Relaxed point defects in Zn2SnSiAs4 (I-4)

Each is one defect in a periodic cell, named by the atoms that it adds and removes. Nearby atoms may have rearranged, and its site needn't be the most stable one. Unless it was free, the lattice is the bulk crystal's, which may come from another functional.

One As vacancy (As23Si6Sn6Zn12, charge -3), relaxed in r2SCAN:
47
Lattice="2.8663 -8.599 -5.6779 2.8663 8.599 -5.6779 8.599 -2.8663 5.6779" pbc="T T T"
Zn 5.87 -2.956 -8.548
Si 8.592 0.038 -8.482
Zn 5.71 2.891 -8.462
As 4.241 -1.52 -7.21
As 9.924 -1.468 -7.204
As 7.266 1.486 -7.126
As 4.216 4.357 -7.125
Sn 5.74 -5.692 -5.69
Zn 8.616 -2.903 -5.676
Sn 5.64 0.055 -5.658
Zn 2.907 2.933 -5.582
Zn 8.494 2.998 -5.571
As 7.177 -7.286 -4.208
As 4.258 -4.168 -4.158
As 10.068 -4.234 -4.234
As 7.161 -1.538 -4.21
As 12.93 -1.541 -4.154
As 9.999 1.603 -4.161
As 4.305 7.302 -4.18
As 4.262 1.568 -4.086
As 7.038 4.097 -3.983
Zn 8.799 -0.178 -3.012
Zn 8.594 -5.712 -2.901
Si 11.485 -2.934 -2.867
Zn 2.841 -0.017 -2.89
Si 5.713 -2.831 -2.824
Si 11.444 2.915 -2.765
Si 5.912 2.241 -2.37
As 10.15 -7.142 -1.532
As 7.024 -4.328 -1.516
As 10.237 -1.438 -1.467
As 4.487 -1.295 -1.545
As 1.304 1.398 -1.507
As 4.572 4.17 -1.524
As 10.065 4.307 -1.471
Zn 5.825 0.573 -0.415
Sn 8.271 2.535 -0.263
Sn 8.59 -8.592 -0.002
Zn 11.447 -5.724 -0.006
Sn 8.543 -2.819 -0.004
Zn 11.438 5.701 -0.011
Sn 3.036 -2.823 0.057
As 7.082 -1.14 1.358
As 9.997 -4.414 1.487
As 10.026 1.391 1.499
Zn 5.752 -2.875 2.699
Si 8.628 0.005 2.797

One As vacancy (As23Si6Sn6Zn12, charge +1), relaxed in r2SCAN:
47
Lattice="2.8663 -8.599 -5.6779 2.8663 8.599 -5.6779 8.599 -2.8663 5.6779" pbc="T T T"
Zn 5.687 -2.854 -8.59
As 7.27 -4.211 -7.167
As 4.2 -1.482 -7.177
As 9.927 -1.461 -7.196
As 7.29 1.481 -7.191
As 4.208 4.282 -7.189
Sn 5.712 -5.725 -5.689
Zn 2.868 -2.863 -5.655
Zn 14.262 -2.902 -5.673
Sn 5.725 0.044 -5.69
Zn 2.859 2.935 -5.655
Zn 8.62 -2.832 -5.629
As 10.045 -4.253 -4.271
As 4.295 -4.164 -4.161
As 7.175 -1.498 -4.151
As 12.927 -1.535 -4.171
As 10.029 1.581 -4.173
As 7.231 4.224 -4.175
As 4.289 7.293 -4.174
As 7.193 -7.229 -4.148
As 4.325 1.609 -4.107
Zn 8.879 -0.213 -3.01
Zn 2.88 -5.723 -2.851
Zn 8.654 -5.688 -2.852
Si 11.498 -2.944 -2.912
Zn 2.84 0.064 -2.858
Si 5.74 -8.586 -2.824
Si 5.763 -2.858 -2.82
Si 5.739 3.007 -2.831
As 4.433 -1.353 -1.553
As 10.158 -7.118 -1.504
As 7.072 -4.326 -1.509
As 10.249 -1.471 -1.476
As 1.288 1.392 -1.492
As 10.068 4.224 -1.442
Sn 8.255 2.586 -0.345
Sn 8.61 -8.596 -0.02
Zn 5.731 -5.721 0.002
Sn 8.624 -2.879 -0.006
Sn 2.868 -2.826 -0.018
Zn 5.585 -0.212 0.225
As 9.975 1.362 1.436
As 10.068 -4.405 1.526
As 7.21 -1.348 1.546
Si 8.631 0.038 2.848
Si 8.598 -5.697 2.875
Zn 5.786 -2.883 2.876

One As vacancy (As23Si6Sn6Zn12, charge -1), loosely relaxed in r2SCAN:
47
Lattice="2.8663 -8.599 -5.6779 2.8663 8.599 -5.6779 8.599 -2.8663 5.6779" pbc="T T T"
Zn 5.781 -2.909 -8.492
As 7.366 -4.335 -7.228
As 4.189 -1.469 -7.207
As 9.912 -1.458 -7.204
As 7.281 1.487 -7.185
As 4.209 4.335 -7.203
Sn 5.759 -5.706 -5.71
Zn 8.598 -2.893 -5.678
Zn 2.864 -2.846 -5.661
Sn 5.657 0.061 -5.702
As 4.312 -4.153 -4.174
As 10.065 -4.201 -4.25
As 7.151 -1.515 -4.228
As 12.923 -1.52 -4.179
As 4.253 1.645 -4.226
As 10.002 1.593 -4.188
As 7.149 4.22 -4.183
As 4.271 7.295 -4.165
As 7.198 -7.221 -4.138
Zn 8.802 -0.204 -3.056
Zn 2.878 -5.7 -2.856
Zn 8.665 -5.653 -2.858
Si 11.472 -2.889 -2.885
Zn 2.878 0.093 -2.904
Si 5.729 -8.579 -2.832
Si 5.762 -2.822 -2.826
Si 5.914 2.676 -2.787
Si 11.424 2.913 -2.791
Zn 8.614 5.665 -2.822
As 4.479 -1.281 -1.553
As 10.167 -7.126 -1.512
As 7.064 -4.303 -1.512
As 10.206 -1.404 -1.497
As 1.304 1.367 -1.46
As 9.981 4.168 -1.406
Sn 8.194 2.441 -0.157
Sn 8.593 -8.584 -0.026
Zn 5.696 -5.664 0.014
Sn 8.623 -2.852 -0.007
Sn 2.907 -2.79 -0.016
Zn 11.451 0.113 0.017
Zn 11.372 5.659 -0.006
Zn 5.705 -0.113 0.199
As 10.045 -4.399 1.53
As 10.036 1.384 1.53
As 7.221 -1.35 1.586
Si 8.69 0.023 2.874

One Zn vacancy (As24Si6Sn6Zn11, charge -2), loosely relaxed in r2SCAN:
47
Lattice="2.8663 -8.599 -5.6779 2.8663 8.599 -5.6779 8.599 -2.8663 5.6779" pbc="T T T"
Zn 5.792 -2.777 -8.606
Zn 5.678 2.751 -8.605
Si 8.593 -0.065 -8.531
As 7.262 -4.261 -7.207
As 4.172 -1.464 -7.198
As 9.947 -1.484 -7.182
As 7.291 1.435 -7.198
As 4.211 4.244 -7.222
Sn 5.681 -5.786 -5.749
Zn 2.863 -2.873 -5.671
Zn 8.601 -2.878 -5.672
Sn 5.708 0.003 -5.683
Zn 8.594 2.844 -5.667
Zn 2.87 2.893 -5.672
Sn 11.527 -0.07 -5.64
Sn 5.692 5.752 -5.645
As 13.001 -1.75 -4.299
As 4.213 7.433 -4.312
As 7.168 -7.276 -4.175
As 4.274 -4.223 -4.184
As 10.014 -4.196 -4.163
As 7.167 -1.554 -4.174
As 10.033 1.519 -4.182
As 7.206 4.192 -4.153
As 4.258 1.546 -4.147
Si 11.476 -2.829 -2.85
Zn 8.594 -5.747 -2.845
Si 5.704 -2.874 -2.839
Zn 2.773 0.047 -2.773
Zn 8.593 -0.002 -2.844
Si 5.735 2.877 -2.831
Si 11.431 2.874 -2.802
Zn 8.703 5.668 -2.764
As 10.141 -7.149 -1.511
As 7.036 -4.326 -1.511
As 4.394 -1.41 -1.509
As 10.139 -1.403 -1.494
As 7.058 1.424 -1.5
As 1.138 1.327 -1.407
As 10.35 4.421 -1.372
Sn 8.654 2.934 -0.051
Sn 8.587 -2.868 0.009
Zn 5.726 0 0.009
As 10.045 -4.424 1.514
As 7.147 -1.309 1.515
As 10.055 1.355 1.495
Si 8.641 0.003 2.852

One Si vacancy (As24Si5Sn6Zn12, charge -4), relaxed in r2SCAN:
47
Lattice="2.8663 -8.599 -5.6779 2.8663 8.599 -5.6779 8.599 -2.8663 5.6779" pbc="T T T"
Zn 5.848 -2.916 -8.398
Zn 5.7 2.853 -8.435
As 4.194 -1.489 -7.226
As 9.89 -1.476 -7.208
As 7.275 1.448 -7.122
As 4.178 4.301 -7.108
Zn 8.431 -2.933 -5.768
Sn 5.77 -5.593 -5.741
Zn 2.865 -2.868 -5.672
Sn 11.421 0.002 -5.677
Zn 2.875 8.583 -5.677
Sn 5.605 0.033 -5.608
Zn 2.941 2.734 -5.573
Zn 8.535 3.008 -5.581
As 10.02 -4.201 -4.271
As 7.175 -7.274 -4.24
As 12.907 -1.559 -4.165
As 7.181 -1.537 -4.183
As 4.304 7.275 -4.177
As 4.23 -4.198 -4.119
As 9.979 1.551 -4.146
As 4.443 1.661 -4.035
As 7.033 4.102 -4.043
Zn 2.91 0.101 -2.997
Zn 8.545 5.644 -2.96
Zn 8.597 -5.728 -2.921
Si 11.441 -2.927 -2.859
Si 5.729 -8.558 -2.843
Si 5.713 -2.829 -2.844
Si 11.464 2.854 -2.807
Zn 8.534 0.007 -2.707
As 6.996 1.528 -1.656
As 4.521 4.157 -1.655
As 4.413 -1.336 -1.554
As 10.138 -7.151 -1.523
As 7.046 -4.329 -1.541
As 10.179 -1.431 -1.53
As 1.333 1.417 -1.493
As 10.122 4.297 -1.488
Zn 5.875 0.07 -0.098
Sn 3.01 -2.873 0.041
Sn 8.588 -2.852 -0.014
Sn 8.574 2.695 -0.047
As 10.035 -4.411 1.511
As 7.137 -1.319 1.53
As 10.125 1.314 1.548
Si 8.639 -0.002 2.833

One Si vacancy (As24Si5Sn6Zn12, charge -3, atomic moments summing to 0.6 μB), relaxed in r2SCAN:
47
Lattice="2.8663 -8.599 -5.6779 2.8663 8.599 -5.6779 8.599 -2.8663 5.6779" pbc="T T T"
Zn 5.847 -2.924 -8.443
Zn 5.707 2.861 -8.441
As 4.193 -1.498 -7.225
As 9.91 -1.473 -7.217
As 7.272 1.457 -7.122
As 4.175 4.295 -7.108
Sn 5.775 -5.625 -5.725
Zn 2.865 -2.869 -5.669
Zn 8.507 -2.903 -5.747
Sn 11.43 -0.001 -5.68
Zn 2.874 8.582 -5.677
Sn 5.6 0.04 -5.63
Zn 2.946 2.73 -5.583
Zn 8.522 3.017 -5.586
As 7.167 -7.285 -4.208
As 10.02 -4.191 -4.237
As 12.919 -1.551 -4.164
As 7.163 -1.538 -4.205
As 9.979 1.563 -4.167
As 4.309 7.261 -4.178
As 4.242 -4.2 -4.131
As 4.44 1.645 -4.027
As 7.028 4.097 -4.024
Zn 2.898 0.095 -3.003
Zn 8.592 -5.731 -2.904
Si 11.453 -2.906 -2.858
Si 5.716 -8.569 -2.826
Si 5.716 -2.833 -2.843
Zn 8.526 0.021 -2.81
Si 11.465 2.848 -2.811
As 4.397 -1.348 -1.559
As 6.959 1.496 -1.592
As 4.557 4.173 -1.604
As 10.139 -7.144 -1.519
As 7.04 -4.331 -1.539
As 10.16 -1.405 -1.533
As 1.337 1.41 -1.497
As 10.13 4.31 -1.503
Zn 5.814 0.031 -0.052
Sn 3.01 -2.891 0.041
Sn 8.59 -2.857 -0.022
Sn 8.575 2.751 -0.042
As 10.034 -4.415 1.51
As 7.156 -1.319 1.526
As 10.121 1.307 1.527
Zn 5.682 -2.947 2.699
Si 8.637 0.005 2.84

One Sn vacancy (As24Si6Sn5Zn12, charge -4), loosely relaxed in r2SCAN:
47
Lattice="2.8663 -8.599 -5.6779 2.8663 8.599 -5.6779 8.599 -2.8663 5.6779" pbc="T T T"
Zn 5.748 0.002 -11.332
Zn 5.612 -2.728 -8.372
Zn 5.861 2.747 -8.401
As 7.277 -4.217 -7.19
As 9.904 -1.447 -7.193
As 4.19 4.248 -7.179
As 4.361 -1.16 -6.956
As 7.111 1.17 -6.993
Zn 3.011 -2.789 -5.756
Zn 8.485 2.748 -5.758
Sn 5.745 -5.701 -5.691
Sn 11.473 -0.012 -5.673
Zn 8.486 -2.75 -5.57
Zn 2.921 2.78 -5.574
As 6.891 -1.393 -4.361
As 4.539 1.399 -4.41
As 7.215 -7.288 -4.21
As 9.996 -4.141 -4.191
As 9.99 1.527 -4.17
As 7.172 4.162 -4.186
As 4.272 -4.215 -4.135
As 12.919 -1.554 -4.139
As 4.301 7.29 -4.14
Zn 8.486 -0.156 -2.968
Zn 2.997 0.109 -2.996
Zn 8.612 -5.727 -2.863
Si 5.837 -2.855 -2.901
Si 5.598 2.849 -2.919
Zn 8.57 5.723 -2.854
Si 5.701 -8.491 -2.778
Si 11.512 -2.95 -2.753
Si 11.481 2.845 -2.841
As 4.435 -1.432 -1.561
As 7.032 1.429 -1.591
As 10.182 -7.13 -1.499
As 7.026 -4.384 -1.492
As 10.136 -1.394 -1.538
As 1.35 1.392 -1.544
As 10.15 4.314 -1.507
Zn 5.752 -0.002 -0.059
Sn 8.622 -2.904 -0.037
Sn 2.872 -2.844 -0.011
Sn 8.545 2.856 -0.011
As 10.085 -4.43 1.498
As 7.16 -1.333 1.483
As 10.065 1.359 1.524
Si 8.612 0.006 2.835

One Sn vacancy (As24Si6Sn5Zn12, charge -3, atomic moments summing to 0.6 μB), relaxed in r2SCAN:
47
Lattice="2.8663 -8.599 -5.6779 2.8663 8.599 -5.6779 8.599 -2.8663 5.6779" pbc="T T T"
Zn 5.745 -0.001 -11.324
Zn 5.599 -2.728 -8.394
Zn 5.858 2.744 -8.413
As 7.254 -4.221 -7.214
As 9.902 -1.436 -7.213
As 4.2 4.239 -7.191
As 4.339 -1.166 -6.986
As 7.121 1.173 -7.012
Zn 2.995 -2.78 -5.78
Zn 8.484 2.741 -5.776
Sn 5.743 -5.699 -5.686
Zn 8.501 -2.755 -5.654
Sn 5.725 5.739 -5.669
Zn 2.94 2.766 -5.621
As 7.001 -1.401 -4.268
As 4.503 1.367 -4.331
As 7.22 -7.289 -4.22
As 9.962 -4.136 -4.198
As 10.004 1.538 -4.183
As 7.176 4.144 -4.183
As 4.257 -4.196 -4.149
As 12.913 -1.556 -4.137
As 4.295 7.29 -4.132
Zn 8.593 -5.726 -2.868
Si 5.792 -2.845 -2.882
Zn 8.537 -0.071 -2.914
Zn 2.956 0.079 -2.943
Si 5.629 2.839 -2.889
Zn 8.57 5.714 -2.854
Si 5.701 -8.481 -2.797
Si 11.502 -2.957 -2.779
As 7.05 1.434 -1.562
As 10.173 -7.121 -1.514
As 7.017 -4.371 -1.501
As 4.416 -1.428 -1.537
As 10.156 -1.407 -1.536
As 1.332 1.399 -1.526
As 10.156 4.317 -1.509
Zn 5.76 -0.004 -0.056
Sn 8.616 -8.612 -0.007
Sn 8.615 -2.897 -0.035
Sn 8.567 2.87 0.005
As 10.087 -4.43 1.496
As 7.153 -1.335 1.487
As 10.089 1.332 1.51
Si 8.619 -5.752 2.833
Si 8.611 0.006 2.83

One interstitial As atom (As25Si6Sn6Zn12, charge +1), loosely relaxed in r2SCAN:
49
Lattice="2.8663 -8.599 -5.6779 2.8663 8.599 -5.6779 8.599 -2.8663 5.6779" pbc="T T T"
Zn 5.764 -3.002 -8.482
Si 8.417 -0.158 -8.492
As 9.904 -1.513 -7.203
As 4.329 -1.434 -7.199
As 7.271 1.443 -7.192
As 4.244 4.294 -7.235
As 7.315 -4.329 -7.106
Sn 5.617 -5.737 -5.731
Zn 2.997 2.863 -5.7
Zn 8.627 -2.925 -5.602
Zn 3.018 -2.72 -5.643
Sn 5.812 -0.003 -5.621
Zn 8.502 2.819 -5.583
As 6.832 -7.491 -4.269
As 10.391 -4.058 -4.257
As 13.017 -1.465 -4.258
As 4.335 1.539 -4.163
As 10.057 1.572 -4.199
As 4.159 7.135 -4.183
As 4.302 -4.131 -4.147
As 7.264 -1.559 -4.115
As 7.157 4.2 -4.141
As 9.695 -6.258 -3.461
Zn 2.911 -5.7 -2.862
Zn 2.919 0.007 -2.863
Zn 7.532 -5.764 -2.779
Si 5.687 -2.751 -2.802
Si 11.679 -2.759 -2.792
Zn 8.669 0.021 -2.843
Si 5.758 2.858 -2.801
As 1.351 1.314 -1.565
As 10.252 4.354 -1.638
As 10.245 -1.37 -1.53
As 4.414 -1.295 -1.478
As 7.123 1.423 -1.504
As 10.491 -7.23 -1.411
As 6.809 -4.136 -1.309
Sn 8.586 -8.57 -0.07
Sn 8.828 2.845 -0.118
Sn 2.887 -2.844 -0.024
Sn 8.672 -2.824 -0.038
Zn 0.025 -0.038 -0.019
Zn 5.785 0.107 0.06
As 10.117 -4.376 1.448
As 7.165 -1.311 1.472
As 10.164 1.251 1.477
Si 8.692 -5.714 2.771
Zn 5.758 -2.865 2.787
Si 8.712 -0.094 2.777

One interstitial As atom (As25Si6Sn6Zn12, charge +3), loosely relaxed in r2SCAN:
49
Lattice="2.8663 -8.599 -5.6779 2.8663 8.599 -5.6779 8.599 -2.8663 5.6779" pbc="T T T"
Zn 5.778 -0.004 -11.271
Zn 5.761 -2.851 -8.52
Zn 5.735 2.856 -8.501
Si 8.596 -0.047 -8.384
As 7.328 -4.253 -7.224
As 4.243 -1.452 -7.193
As 7.297 1.479 -7.174
As 4.221 4.293 -7.191
As 9.939 -1.511 -7.128
Sn 5.726 -5.612 -5.742
Zn 8.52 -2.859 -5.654
Zn 2.9 -2.781 -5.702
Sn 5.756 0.018 -5.674
Zn 2.937 2.876 -5.689
Sn 11.433 -0.029 -5.63
Zn 8.571 2.816 -5.617
Sn 5.742 5.725 -5.647
As 7.116 -7.286 -4.166
As 4.235 -4.176 -4.171
As 10.096 -4.163 -4.212
As 12.941 -1.553 -4.16
As 4.311 1.559 -4.178
As 10.048 1.58 -4.161
As 7.219 4.191 -4.154
As 7.182 -1.532 -4.149
As 4.335 7.296 -4.131
As 9.675 -6.976 -3.879
Zn 8.122 -5.198 -3.005
Zn 2.911 0.005 -2.901
Zn 8.653 -0.014 -2.888
Si 5.648 -2.77 -2.844
Si 11.517 -2.844 -2.771
Si 5.767 2.866 -2.849
Zn 8.597 5.709 -2.813
As 7.125 1.412 -1.551
As 10.303 -7.296 -1.467
As 4.349 -1.368 -1.5
As 10.191 -1.36 -1.521
As 10.268 4.408 -1.544
As 6.856 -4.152 -1.373
As 1.452 1.283 -1.432
Zn 5.775 -0.054 -0.097
Sn 8.755 2.871 -0.109
Sn 8.647 -2.807 -0.034
As 10.074 -4.377 1.46
As 10.134 1.287 1.529
As 7.201 -1.33 1.579
Si 8.666 -5.705 2.825
Si 8.799 -0.148 2.906

One interstitial As atom (As25Si6Sn6Zn12, charge -1), loosely relaxed in r2SCAN:
49
Lattice="2.8663 -8.599 -5.6779 2.8663 8.599 -5.6779 8.599 -2.8663 5.6779" pbc="T T T"
Zn 5.919 -2.652 -8.325
As 4.19 4.336 -7.273
As 9.887 -1.466 -7.187
As 4.198 -1.416 -7.164
As 7.249 1.449 -7.185
As 7.352 -4.279 -7.06
Sn 5.674 -5.783 -5.71
Zn 8.564 2.868 -5.694
Zn 14.253 -2.942 -5.584
Zn 8.638 -2.823 -5.598
Sn 5.676 0.067 -5.594
As 7.179 -7.275 -4.19
As 4.25 -4.199 -4.201
As 9.998 -4.197 -4.169
As 7.155 -1.56 -4.185
As 12.882 -1.547 -4.163
As 9.978 1.533 -4.2
As 4.045 1.644 -4.225
As 7.093 4.147 -4.209
As 4.318 7.303 -4.157
As 2.176 3.846 -3.33
Zn 2.866 -5.746 -2.86
Zn 8.573 -5.748 -2.861
Si 5.703 -2.877 -2.859
Si 11.462 -2.914 -2.853
Si 5.559 2.883 -2.91
Zn 8.482 5.669 -2.894
Si 5.739 -8.567 -2.827
Zn 2.749 0.001 -2.835
Zn 8.544 0.003 -2.838
As 6.871 1.429 -1.671
As 10.159 -7.131 -1.561
As 10.122 -1.458 -1.586
As 4.39 -1.376 -1.564
As 10.135 4.375 -1.577
As 7.015 -4.337 -1.538
As 1.187 1.279 -1.426
Sn 8.398 3.017 -0.255
Zn 11.438 0.092 -0.198
Sn 8.599 -8.592 -0.043
Zn 11.461 -5.735 -0.042
Sn 2.857 -2.835 -0.039
Sn 8.515 -2.837 -0.018
Zn 5.729 -0.013 -0.005
As 9.144 0.754 0.491
As 10.014 -4.41 1.429
As 7.013 -1.395 1.559
Si 8.564 -5.702 2.775
Si 8.658 0.003 2.82

One interstitial As atom (As25Si6Sn6Zn12, charge -3), loosely relaxed in r2SCAN:
49
Lattice="2.8663 -8.599 -5.6779 2.8663 8.599 -5.6779 8.599 -2.8663 5.6779" pbc="T T T"
Zn 6.024 -3.001 -8.659
Zn 5.714 2.815 -8.553
As 7.367 -4.311 -7.18
As 9.882 -1.44 -7.204
As 7.254 1.416 -7.211
As 4.146 4.231 -7.198
Sn 6.213 -1.007 -6.607
As 3.727 -0.407 -6.255
Sn 5.721 -5.715 -5.733
Zn 14.3 -2.882 -5.659
Zn 2.965 -2.771 -5.703
Sn 11.458 -0.009 -5.682
Zn 2.892 2.66 -5.715
Zn 8.526 2.808 -5.654
Zn 8.5 -2.748 -5.639
As 4.414 1.428 -4.283
As 4.384 7.295 -4.26
As 7.239 -7.249 -4.25
As 4.273 -4.184 -4.195
As 9.823 -4.084 -4.192
As 12.855 -1.618 -4.155
As 9.967 1.515 -4.156
As 7.147 4.155 -4.158
As 7.074 -1.456 -4.122
Si 5.79 -8.509 -2.888
Si 5.764 -2.878 -2.851
Zn 2.883 0.088 -2.922
Si 5.665 2.798 -2.858
Zn 8.549 -5.693 -2.838
Si 11.401 -2.955 -2.772
Zn 8.461 0.06 -2.823
Si 11.385 2.853 -2.795
Zn 8.54 5.688 -2.814
As 12.38 -5.196 -2.533
As 4.421 -1.423 -1.563
As 9.975 -1.341 -1.603
As 10.16 -7.084 -1.493
As 6.987 -4.357 -1.461
As 1.281 1.388 -1.511
As 7.017 1.45 -1.504
As 10.083 4.291 -1.454
Sn 2.9 -2.899 -0.078
Sn 8.571 -2.854 -0.001
Zn 5.751 -0.037 -0.037
Sn 8.506 2.888 0.12
As 10.048 1.159 1.393
As 9.992 -4.447 1.548
As 7.086 -1.352 1.545
Si 8.575 -0.007 2.83

One interstitial As atom (As25Si6Sn6Zn12, charge +2, atomic moments summing to 0.6 μB), relaxed in r2SCAN:
49
Lattice="2.8663 -8.599 -5.6779 2.8663 8.599 -5.6779 8.599 -2.8663 5.6779" pbc="T T T"
Zn 5.752 -2.952 -8.483
Si 8.466 -0.134 -8.448
As 9.922 -1.519 -7.184
As 4.3 -1.438 -7.187
As 7.28 1.456 -7.184
As 4.242 4.291 -7.222
As 7.319 -4.31 -7.149
Sn 5.664 -5.698 -5.724
Zn 2.977 -2.749 -5.658
Zn 2.988 2.862 -5.7
Zn 2.895 8.582 -5.652
Zn 8.59 -2.913 -5.628
Sn 5.8 0 -5.631
Zn 8.514 2.823 -5.582
As 6.924 -7.504 -4.282
As 10.307 -4.083 -4.257
As 4.291 -4.144 -4.156
As 12.988 -1.485 -4.225
As 4.329 1.543 -4.165
As 10.054 1.578 -4.187
As 4.212 7.186 -4.167
As 7.25 -1.555 -4.13
As 7.177 4.21 -4.14
As 9.685 -6.378 -3.595
Zn 2.905 -5.709 -2.854
Zn 2.907 0.021 -2.869
Zn 8.667 0.011 -2.858
Zn 7.53 -5.708 -2.786
Si 11.629 -2.787 -2.778
Si 5.677 -2.745 -2.82
Si 5.765 2.863 -2.822
As 10.272 4.384 -1.606
As 10.229 -1.365 -1.528
As 4.394 -1.306 -1.491
As 1.367 1.322 -1.512
As 7.136 1.429 -1.535
As 10.419 -7.232 -1.441
As 6.815 -4.11 -1.3
Sn 8.828 2.843 -0.131
Sn 8.568 -8.587 -0.033
Sn 2.889 -2.851 -0.012
Sn 8.693 -2.823 -0.022
Zn 5.838 0.032 -0.021
As 10.116 -4.384 1.468
As 7.189 -1.32 1.489
As 10.168 1.263 1.488
Si 8.686 -5.716 2.794
Zn 5.77 -2.866 2.804
Si 8.738 -0.104 2.798

One interstitial As atom (As25Si6Sn6Zn12, charge -2, atomic moments summing to 0.6 μB), loosely relaxed in r2SCAN:
49
Lattice="2.8663 -8.599 -5.6779 2.8663 8.599 -5.6779 8.599 -2.8663 5.6779" pbc="T T T"
Zn 6.087 -2.999 -8.642
Zn 5.7 2.819 -8.567
As 7.251 1.375 -7.256
As 9.88 -1.472 -7.214
As 4.138 4.215 -7.209
As 7.372 -4.315 -7.13
Sn 6.099 -0.93 -6.535
As 3.639 -0.323 -6.194
Sn 5.706 -5.735 -5.724
Zn 2.91 -2.793 -5.72
Sn 11.429 -0.047 -5.678
Zn 2.878 2.686 -5.694
Zn 8.511 2.789 -5.672
Zn 8.567 -2.813 -5.616
As 4.443 1.477 -4.253
As 4.395 7.271 -4.297
As 7.233 -7.262 -4.249
As 4.251 -4.187 -4.213
As 12.868 -1.616 -4.166
As 7.114 -1.518 -4.174
As 9.969 1.514 -4.181
As 7.171 4.162 -4.164
As 9.906 -4.132 -4.142
Si 5.793 -8.555 -2.917
Si 5.735 -2.888 -2.871
Zn 2.891 0.106 -2.942
Zn 8.43 0.092 -2.877
Zn 8.55 -5.719 -2.832
Si 5.685 2.845 -2.835
Si 11.391 2.844 -2.807
Zn 8.573 5.703 -2.834
Si 11.413 -2.881 -2.741
As 12.445 -5.121 -2.423
As 4.414 -1.415 -1.585
As 9.923 -1.31 -1.602
As 10.108 -7.138 -1.478
As 6.967 -4.369 -1.489
As 1.281 1.379 -1.52
As 7.017 1.457 -1.495
As 10.096 4.289 -1.472
Sn 2.917 -2.928 -0.106
Sn 8.544 -2.867 -0.014
Zn 5.743 -0.037 -0.047
Zn 11.439 5.706 0.007
Sn 8.545 2.873 0.095
As 9.985 -4.437 1.54
As 7.101 -1.331 1.526
As 10.087 1.208 1.454
Si 8.577 -0.002 2.847

One interstitial Zn atom (As24Si6Sn6Zn13, charge +2), relaxed in r2SCAN:
49
Lattice="2.8663 -8.599 -5.6779 2.8663 8.599 -5.6779 8.599 -2.8663 5.6779" pbc="T T T"
Zn 5.768 -2.816 -8.507
Si 8.591 -0.004 -8.503
As 7.24 -4.287 -7.182
As 9.909 -1.491 -7.199
As 7.296 1.492 -7.209
As 4.203 4.301 -7.205
As 4.213 -1.318 -7.121
Sn 5.72 -5.775 -5.681
Zn 2.871 -2.884 -5.661
Zn 14.323 -2.863 -5.667
Zn 8.509 -2.839 -5.725
Zn 2.97 2.848 -5.728
Sn 11.339 -0.043 -5.589
Sn 5.844 0.078 -5.589
As 7.188 -7.317 -4.185
As 4.306 -4.187 -4.195
As 10.071 -4.155 -4.18
As 12.953 -1.498 -4.18
As 9.968 1.597 -4.151
As 7.167 4.185 -4.193
As 4.275 7.297 -4.185
As 7.228 -1.552 -4.13
As 4.259 1.544 -4.149
Zn 2.88 -5.688 -2.852
Zn 11.472 -5.736 -2.856
Zn 2.888 -0.06 -2.855
Si 5.707 2.898 -2.851
Zn 8.574 5.705 -2.874
Zn 8.56 -5.79 -2.84
Si 5.746 -2.878 -2.835
Si 11.494 -2.736 -2.813
Zn 8.584 0.044 -2.819
As 10.184 4.369 -1.557
As 10.118 -7.285 -1.467
As 7.078 -4.335 -1.528
As 4.441 -1.418 -1.518
As 10.12 -1.344 -1.49
As 1.345 1.337 -1.521
As 6.978 1.404 -1.534
Sn 8.604 2.871 -0.177
Zn 5.734 -5.696 -0.018
Sn 8.609 -2.878 -0.018
Sn 2.869 -2.844 -0.011
Zn 5.728 -0.019 0.006
As 10.064 -4.424 1.476
As 7.117 -1.372 1.474
As 10.005 1.288 1.494
Si 8.617 -5.72 2.826
Si 8.576 -0.134 2.844

One interstitial Si atom (As24Si7Sn6Zn12, charge +4), relaxed in r2SCAN:
49
Lattice="2.8663 -8.599 -5.6779 2.8663 8.599 -5.6779 8.599 -2.8663 5.6779" pbc="T T T"
Zn 5.92 -2.813 -8.504
Si 8.584 -0.016 -8.502
As 9.957 -1.485 -7.211
As 4.235 -1.307 -7.2
As 7.261 1.479 -7.233
As 4.2 4.341 -7.201
As 7.264 -4.33 -7.146
Zn 8.481 -2.789 -5.777
Zn 3.057 2.829 -5.755
Sn 5.691 -5.804 -5.686
Zn 14.31 -2.857 -5.661
Zn 8.542 2.888 -5.699
Zn 2.868 -2.886 -5.633
Sn 11.292 -0.02 -5.536
Sn 5.895 0.087 -5.531
As 7.163 -7.366 -4.228
As 4.31 -4.192 -4.21
As 12.971 -1.456 -4.196
As 7.155 4.191 -4.198
As 4.292 7.312 -4.214
As 10.174 -4.239 -4.052
As 7.271 -1.573 -4.102
As 4.257 1.539 -4.126
As 9.943 1.637 -4.146
Zn 2.889 -0.075 -2.863
Si 5.728 2.895 -2.851
Zn 8.579 5.679 -2.896
Zn 8.404 -5.826 -2.848
Zn 2.855 -5.654 -2.84
Si 5.743 -2.885 -2.845
Si 11.516 -2.645 -2.798
Zn 8.603 0.064 -2.815
Si 11.481 -5.734 -2.734
As 10.102 -7.286 -1.555
As 10.204 4.392 -1.569
As 7.035 -4.345 -1.512
As 4.443 -1.421 -1.547
As 10.109 -1.311 -1.458
As 1.337 1.307 -1.533
As 6.974 1.392 -1.531
Sn 8.615 2.885 -0.236
Sn 8.597 -2.892 -0.036
Sn 2.888 -2.83 -0.022
Zn 5.73 -0.047 -0.019
As 7.098 -1.4 1.444
As 10.058 -4.418 1.453
As 9.917 1.377 1.6
Si 8.617 -5.707 2.813
Si 8.553 -0.21 2.833
